Relaxed surfaces of Cd3ZnBe2S6 (I-42d)

Miller indices refer to the conventional cell with roughly a = 5.5 Å, c = 31.4 Å. A slab's termination, or an adsorbate's site, needn't be the most stable one. Unless it was free, the lattice is the bulk crystal's, which may come from another functional.

A (106) slab (24 Be, 36 Cd, 72 S and 12 Zn atoms), relaxed in r2SCAN+rVV10:
144
Lattice="5.507 0 0 0 45.6093 0 0 0 24.399" pbc="T T F"
S 1.536 6.762 7.033
S 1.649 10.158 7.128
S 1.418 21.963 7.059
S 1.211 33.218 7.25
S 1.055 17.902 7.334
S 1.655 25.782 7.322
S 1.5 37.367 7.31
S 1 2.673 7.394
S 1.147 13.933 7.484
S 1.746 40.732 7.458
S 1.433 44.139 7.494
S 1.265 29.08 7.62
Be 2.469 8.412 7.722
Cd 2.474 4.61 7.764
Zn 2.451 12.142 7.809
Cd 2.48 15.967 7.821
Cd 2.481 19.858 7.764
Cd 2.443 0.742 7.886
Zn 2.473 23.768 7.857
Cd 2.467 31.204 7.877
Cd 2.499 35.205 7.91
Be 2.464 27.502 8.011
Be 2.505 42.518 8.037
Be 2.49 38.953 8.071
Cd 0.067 6.434 9.062
S 3.944 8.364 9.129
Cd 0.059 10.295 9.06
S 4.221 12.41 9.195
Be 0.035 14.083 9.239
Be 0.089 17.804 9.173
Cd 0.109 21.718 9.204
S 4.123 27.641 9.212
Be 0.073 2.662 9.262
S 4.495 15.954 9.272
Cd 0.063 25.577 9.254
Be 0.025 29.255 9.291
Zn 0.134 33.111 9.289
Cd 0.062 40.674 9.313
S 4.067 42.685 9.32
Zn 0.072 44.446 9.326
S 4.444 0.859 9.38
S 4.336 19.529 9.399
S 4.47 31.091 9.365
Cd 0.105 36.96 9.373
S 4.235 4.315 9.501
S 3.982 23.622 9.538
S 3.885 38.799 9.564
S 4.186 34.889 9.716
S 1.465 2.766 10.937
S 1.375 17.886 10.909
Be 2.83 4.403 11.138
S 1.711 6.213 11.05
S 1.11 13.969 11.136
S 1.159 29.205 11.142
Zn 2.798 8.263 11.166
Cd 2.845 15.823 11.223
Zn 2.852 19.668 11.21
S 1.73 21.71 11.199
S 1.56 33.261 11.163
S 1.296 10.024 11.303
Cd 2.783 12.066 11.267
Be 2.825 23.539 11.331
Cd 2.857 31.084 11.34
S 1.769 36.785 11.323
Cd 2.853 0.662 11.37
S 1.41 25.143 11.421
Cd 2.787 27.259 11.357
Be 2.851 34.936 11.407
Be 2.803 38.651 11.403
S 1.478 40.308 11.446
S 1.143 44.398 11.435
Cd 2.778 42.469 11.501
Cd 0.025 6.293 12.898
Cd 0.1 2.491 13.029
S 3.896 4.365 12.964
S 4.232 8.455 12.953
Be 0.049 10.112 12.996
Be 0.097 13.827 12.992
Cd 0.034 21.504 13.042
S 4.164 23.62 12.977
S 4.523 11.978 13.076
Cd 0.104 17.678 13.059
Be 0.071 25.224 13.068
Cd 0.029 36.696 13.132
S 4.05 38.739 13.096
S 4.313 15.501 13.236
S 4.483 27.052 13.2
Zn 0.099 29.095 13.188
Cd 0.091 32.939 13.176
Zn 0.045 40.5 13.233
S 3.912 19.558 13.257
S 3.863 34.793 13.263
S 4.464 42.55 13.349
Be 0.077 44.359 13.26
S 4.218 0.387 13.462
S 4.129 30.876 13.49
S 1.432 13.874 14.683
S 1.132 9.964 14.835
S 1.228 25.141 14.861
S 1.482 44.447 14.898
S 1.691 2.294 15.019
Cd 2.858 11.803 15.026
S 1.717 17.671 15.034
S 1.583 29.234 15
Be 2.827 0.491 15.137
Zn 2.825 4.317 15.073
S 1.313 6.078 15.079
Cd 2.815 8.088 15.086
Zn 2.888 15.652 15.11
Be 2.779 19.508 15.108
Cd 2.817 23.185 15.145
S 1.742 32.809 15.127
S 1.369 21.122 15.187
Cd 2.863 27.044 15.195
Be 2.843 30.958 15.226
Be 2.788 34.679 15.16
S 1.468 36.353 15.204
Cd 2.812 38.468 15.339
S 1.19 40.398 15.27
Cd 2.821 42.328 15.337
Be 5.243 9.81 16.328
Be 5.259 6.244 16.362
Be 5.217 21.261 16.388
Cd 5.197 2.411 16.513
Cd 5.253 13.558 16.489
Cd 5.22 17.559 16.522
Zn 5.227 24.994 16.542
Cd 5.234 28.904 16.635
Cd 5.234 32.795 16.578
Zn 5.205 36.62 16.59
Cd 5.228 44.153 16.635
Be 5.222 40.35 16.677
S 4.019 19.682 16.779
S 4.186 4.623 16.905
S 4.499 8.031 16.941
S 3.901 34.829 16.915
S 3.753 0.481 17.005
S 4.254 11.396 17.089
S 3.964 15.544 17.149
S 4.409 22.981 17.077
S 3.809 30.86 17.065
S 4.172 26.799 17.34
S 4.402 38.604 17.271
S 4.289 42 17.366

A (110) slab (12 Be, 18 Cd, 36 S and 6 Zn atoms), relaxed in r2SCAN+rVV10:
72
Lattice="7.788 0 0 -3.894 15.7199 0 0 0 24.6276" pbc="T T F"
S -0.074 6.448 7.058
S 3.651 1.418 7.153
S 3.624 11.9 7.16
S 0.303 1.442 7.416
S 4.071 6.32 7.561
S 0.245 11.732 7.569
Cd 5.832 2.392 7.769
Cd 1.97 7.561 7.819
Cd -1.964 12.806 7.811
Be 2.047 2.399 7.884
Zn -1.848 7.536 7.856
Be 1.966 12.785 7.894
S 2.045 14.408 9.136
S 2.189 3.965 9.198
S -1.736 9.344 9.223
Zn 0.009 0.111 9.28
Cd 3.847 0.101 9.291
Cd -0.001 5.24 9.276
Be 3.925 5.232 9.339
Be -0.004 10.61 9.322
Cd 3.843 10.599 9.316
S 1.68 9.336 9.551
S 5.628 4.004 9.679
S -2.094 14.426 9.723
S 3.755 6.518 11.057
S -0.249 11.865 11.08
S -0.275 1.47 11.19
S 4.133 1.472 11.436
Cd 1.921 2.716 11.402
Be 5.832 2.755 11.386
Cd -1.956 7.938 11.356
Zn 1.931 7.92 11.389
Be -1.969 13.115 11.388
Cd 1.923 13.157 11.368
S 0.115 6.486 11.524
S 4.099 11.854 11.526
S 6.046 3.994 13.101
S -1.832 14.346 13.104
Zn 3.878 0.06 13.239
Be -0.022 5.255 13.24
S 2.186 9.332 13.191
Cd -0.026 10.576 13.225
Be 3.885 10.615 13.241
Cd -0.009 0.078 13.271
Cd 3.87 5.297 13.26
S -2.222 9.33 13.438
S 1.698 4.005 13.547
S 1.808 14.378 13.571
S -0.147 6.566 14.904
S 3.681 11.864 14.949
S 3.627 1.476 15.076
Cd 5.79 2.739 15.311
Be 1.943 2.75 15.306
Zn -1.938 7.971 15.347
Cd 1.9 7.961 15.336
Be 1.978 13.092 15.289
S 0.211 1.484 15.405
S 0.242 11.825 15.43
Cd -1.948 13.1 15.351
S 3.992 6.548 15.492
Be 3.913 4.925 16.734
Be 0.1 10.259 16.744
Cd -0.017 4.946 16.817
Zn -3.795 15.395 16.772
Cd 0.023 15.421 16.809
Cd 3.885 10.252 16.859
S 2.192 3.872 17.058
S 2.124 14.18 17.066
S -1.644 9.302 17.211
S 5.571 4.04 17.468
S 1.704 9.277 17.474
S -2.021 14.308 17.57

A (107) slab (12 Be, 18 Cd, 36 S and 6 Zn atoms), relaxed in r2SCAN+rVV10 with the first 26 atoms held:
72
Lattice="5.507 0 0 -2.7535 24.8719 0 0 0 24.7683" pbc="T T F"
S 1.466 18.431 10.617
Cd 2.753 20.604 10.671
S 4.13 1.666 10.902
S 1.103 22.496 10.953
Cd 2.753 24.416 10.988
Be 0 3.268 11.197
S 4.404 5.071 11.371
Zn 0 7.102 11.541
S 4.041 8.851 11.94
Cd 0 10.913 11.858
S 3.808 12.786 11.976
S -1.466 16.721 12.012
Cd 0 14.659 12.094
Zn 0 18.471 12.411
S -1.103 20.501 12.581
Be 0 22.304 12.754
Cd 2.753 1.156 12.964
S 1.103 3.076 12.998
S -1.377 23.906 13.049
Cd 2.753 4.968 13.281
S 1.466 7.141 13.334
Be 2.753 8.801 13.624
S 1.698 10.652 13.716
Be 2.753 12.504 13.808
S 1.466 14.164 14.098
Cd 2.753 16.337 14.151
S 3.586 2.041 7.292
S 4.089 6.055 7.328
S 4.265 9.351 7.709
Cd -0.027 0.705 7.761
Cd -0.346 3.993 7.888
Be -0.386 7.606 8.136
S 3.834 13.045 8.284
S -1.813 16.946 8.406
S -1.581 20.916 8.393
Zn -0.35 11.256 8.481
Cd -0.313 15.009 8.76
Cd -0.374 18.804 9.004
S -0.991 24.702 9.086
Be 2.812 1.758 9.239
Zn -0.381 22.486 9.291
S 1.381 3.3 9.538
Cd 2.77 5.53 9.473
S 1.102 7.393 9.505
Cd 2.801 9.296 9.79
S 1.439 11.401 9.833
Be 2.773 13.039 10.101
S 1.689 14.909 10.202
Be 2.779 16.727 10.273
S 1.138 18.254 14.392
S 1.412 22.276 14.362
Cd 2.788 20.142 14.605
S 4.407 0.837 14.843
Be 2.752 23.903 14.772
Zn 0.033 2.879 15.138
S 4.103 4.644 15.345
S 3.826 8.601 15.392
Zn -0.384 14.29 15.445
Cd 0.023 6.81 15.535
S 3.903 12.464 15.552
Cd 0.063 10.601 15.825
Be -0.353 18.035 15.778
S -1.206 16.279 16.143
Cd -0.318 21.821 16.11
Cd 2.415 0.83 16.384
Be 2.491 4.676 16.586
S -1.284 19.633 16.602
S -1.795 23.718 16.602
Be 2.383 8.288 16.846
S 1.422 2.975 16.959
S 1.73 6.37 17.291
S 1.387 9.746 17.662

A (107) slab (12 Be, 18 Cd, 36 S and 6 Zn atoms), relaxed in r2SCAN+rVV10 with the first 26 atoms held:
72
Lattice="5.507 0 0 -2.7535 24.8719 0 0 0 24.7683" pbc="T T F"
S 1.466 18.431 10.617
Cd 2.753 20.604 10.671
S 4.13 1.666 10.902
S 1.103 22.496 10.953
Cd 2.753 24.416 10.988
Be 0 3.268 11.197
S 4.404 5.071 11.371
Zn 0 7.102 11.541
S 4.041 8.851 11.94
Cd 0 10.913 11.858
S 3.808 12.786 11.976
S -1.466 16.721 12.012
Cd 0 14.659 12.094
Zn 0 18.471 12.411
S -1.103 20.501 12.581
Be 0 22.304 12.754
Cd 2.753 1.156 12.964
S 1.103 3.076 12.998
S -1.377 23.906 13.049
Cd 2.753 4.968 13.281
S 1.466 7.141 13.334
Be 2.753 8.801 13.624
S 1.698 10.652 13.716
Be 2.753 12.504 13.808
S 1.466 14.164 14.098
Cd 2.753 16.337 14.151
S 3.573 2.02 7.289
S 4.091 6.051 7.332
Cd 0.066 0.786 7.673
S 4.269 9.347 7.711
Cd -0.354 3.977 7.876
Be -0.384 7.601 8.139
S 3.836 13.043 8.285
S -1.812 16.945 8.407
S -1.578 20.915 8.395
Zn -0.35 11.253 8.482
Cd -0.314 15.009 8.76
Cd -0.374 18.806 9.004
S -1.003 24.702 9.098
Be 2.818 1.74 9.242
Zn -0.387 22.493 9.293
S 1.379 3.295 9.537
Cd 2.767 5.518 9.47
S 1.105 7.388 9.507
Cd 2.801 9.292 9.787
S 1.44 11.399 9.835
Be 2.773 13.039 10.1
S 1.689 14.908 10.203
Be 2.778 16.728 10.273
S 1.138 18.253 14.392
S 1.412 22.276 14.364
Cd 2.788 20.143 14.603
S 4.407 0.837 14.845
Be 2.754 23.903 14.771
Zn 0.033 2.878 15.135
S 4.099 4.642 15.348
S 3.83 8.599 15.393
Zn -0.383 14.291 15.445
Cd 0.022 6.798 15.523
S 3.903 12.464 15.554
Cd 0.06 10.599 15.816
Be -0.353 18.035 15.778
S -1.206 16.279 16.144
Cd -0.318 21.821 16.11
Cd 2.413 0.831 16.384
Be 2.487 4.678 16.588
S -1.284 19.633 16.601
S -1.795 23.719 16.603
Be 2.386 8.285 16.843
S 1.419 2.977 16.96
S 1.724 6.376 17.291
S 1.407 9.762 17.653
